Relaxed structures from a DFT study of a 5-layer stack of WSe2 in AbA BcB CbC AcA CaC stacking; sites lettered from the bottom, anions in capitals

They can include metastable forms, forms that only their symmetry keeps from distorting, and reference structures, such as a clean host or a free molecule. Many lattices were held, and may come from another functional.

A free-standing sheet (10 Se and 5 W atoms), relaxed in r2SCAN+rVV10:
15
Lattice="2.8606 -1.6516 0 2.8606 1.6516 0 0 0 44" pbc="T T F"
Se 0 0 7.12
W 1.907 0 8.787
Se 0 0 10.455
Se 1.907 0 13.735
W 3.814 0 15.402
Se 1.907 0 17.07
Se 3.814 0 20.328
W 1.907 0 21.997
Se 3.814 0 23.664
Se 0 0 26.937
W 3.814 0 28.605
Se 0 0 30.273
Se 3.814 0 33.541
W 0 0 35.209
Se 3.814 0 36.876

A free-standing sheet (10 Se and 5 W atoms), relaxed in rev-vdW-DF2:
15
Lattice="2.857 -1.6495 0 2.857 1.6495 0 0 0 44" pbc="T T F"
Se 0 0 7.196
W 1.905 0 8.882
Se 0 0 10.571
Se 1.905 0 13.756
W 3.809 0 15.443
Se 1.905 0 17.132
Se 3.809 0 20.309
W 1.905 0 21.998
Se 3.809 0 23.686
Se 0 0 26.872
W 3.809 0 28.561
Se 0 0 30.249
Se 3.809 0 33.427
W 0 0 35.116
Se 3.809 0 36.802

A free-standing sheet (10 Se and 5 W atoms), relaxed in optB86b-vdW:
15
Lattice="2.855 -1.6483 0 2.855 1.6483 0 0 0 44" pbc="T T F"
Se 0 0 7.17
W 1.903 0 8.856
Se 0 0 10.546
Se 1.903 0 13.743
W 3.807 0 15.431
Se 1.903 0 17.121
Se 3.807 0 20.308
W 1.903 0 21.998
Se 3.807 0 23.686
Se 0 0 26.885
W 3.807 0 28.574
Se 0 0 30.263
Se 3.807 0 33.451
W 0 0 35.141
Se 3.807 0 36.827

A free-standing sheet (10 Se and 5 W atoms), relaxed in LDA:
15
Lattice="2.8167 -1.6262 0 2.8167 1.6262 0 0 0 44" pbc="T T F"
Se 0 0 7.481
W 1.878 0 9.151
Se 0 0 10.824
Se 1.878 0 13.905
W 3.756 0 15.577
Se 1.878 0 17.251
Se 3.756 0 20.322
W 1.878 0 21.996
Se 3.756 0 23.668
Se 0 0 26.758
W 3.756 0 28.432
Se 0 0 30.105
Se 3.756 0 33.171
W 0 0 34.845
Se 3.756 0 36.515
